Relaxed crystal structures

BiTa2O6F (Imma), relaxed in r2SCAN:
{"group": "Imma", "cell": {"a": 7.308, "b": 7.513, "c": 10.424}, "sites": [["Bi", "4a", 0, 0, 0], ["Ta", "4b", 0, 0, 0.5], ["Ta", "4c", 0.25, 0.25, 0.25], ["O", "4e", 0, 0.25, 0.1774], ["O", "4e", 0, 0.25, 0.5527], ["O", "16j", 0.2024, 0.0641, 0.3793], ["F", "4e", 0, 0.25, 0.8845]]}

Nb2SbO6F (Imma), relaxed in r2SCAN:
{"group": "Imma", "cell": {"a": 7.228, "b": 7.492, "c": 10.439}, "sites": [["Sb", "4a", 0, 0, 0], ["Nb", "4b", 0, 0, 0.5], ["Nb", "4c", 0.25, 0.25, 0.25], ["O", "4e", 0, 0.25, 0.179], ["O", "4e", 0, 0.25, 0.552], ["O", "16j", 0.2079, 0.0627, 0.3808], ["F", "4e", 0, 0.25, 0.8966]]}

BiNb2O6F (Imma), relaxed in r2SCAN:
{"group": "Imma", "cell": {"a": 7.312, "b": 7.516, "c": 10.419}, "sites": [["Bi", "4a", 0, 0, 0], ["Nb", "4b", 0, 0, 0.5], ["Nb", "4c", 0.25, 0.25, 0.25], ["O", "4e", 0, 0.25, 0.1761], ["O", "4e", 0, 0.25, 0.5521], ["O", "16j", 0.203, 0.0644, 0.3796], ["F", "4e", 0, 0.25, 0.8842]]}

NdTa2O6F (Imma), relaxed in r2SCAN:
{"group": "Imma", "cell": {"a": 7.323, "b": 7.536, "c": 10.364}, "sites": [["Nd", "4a", 0, 0, 0], ["Ta", "4b", 0, 0, 0.5], ["Ta", "4c", 0.25, 0.25, 0.25], ["O", "4e", 0, 0.25, 0.1743], ["O", "4e", 0, 0.25, 0.5533], ["O", "16j", 0.2015, 0.0649, 0.3792], ["F", "4e", 0, 0.25, 0.8836]]}

Ta2SbO6F (Imma), relaxed in r2SCAN:
{"group": "Imma", "cell": {"a": 7.243, "b": 7.487, "c": 10.437}, "sites": [["Sb", "4a", 0, 0, 0], ["Ta", "4b", 0, 0, 0.5], ["Ta", "4c", 0.25, 0.25, 0.25], ["O", "4e", 0, 0.25, 0.1797], ["O", "4e", 0, 0.25, 0.5529], ["O", "16j", 0.2063, 0.0627, 0.3804], ["F", "4e", 0, 0.25, 0.8965]]}

NdNb2O6F (Imma), relaxed in r2SCAN:
{"group": "Imma", "cell": {"a": 7.331, "b": 7.54, "c": 10.359}, "sites": [["Nd", "4a", 0, 0, 0], ["Nb", "4b", 0, 0, 0.5], ["Nb", "4c", 0.25, 0.25, 0.25], ["O", "4e", 0, 0.25, 0.1731], ["O", "4e", 0, 0.25, 0.5527], ["O", "16j", 0.2017, 0.0651, 0.3793], ["F", "4e", 0, 0.25, 0.8831]]}
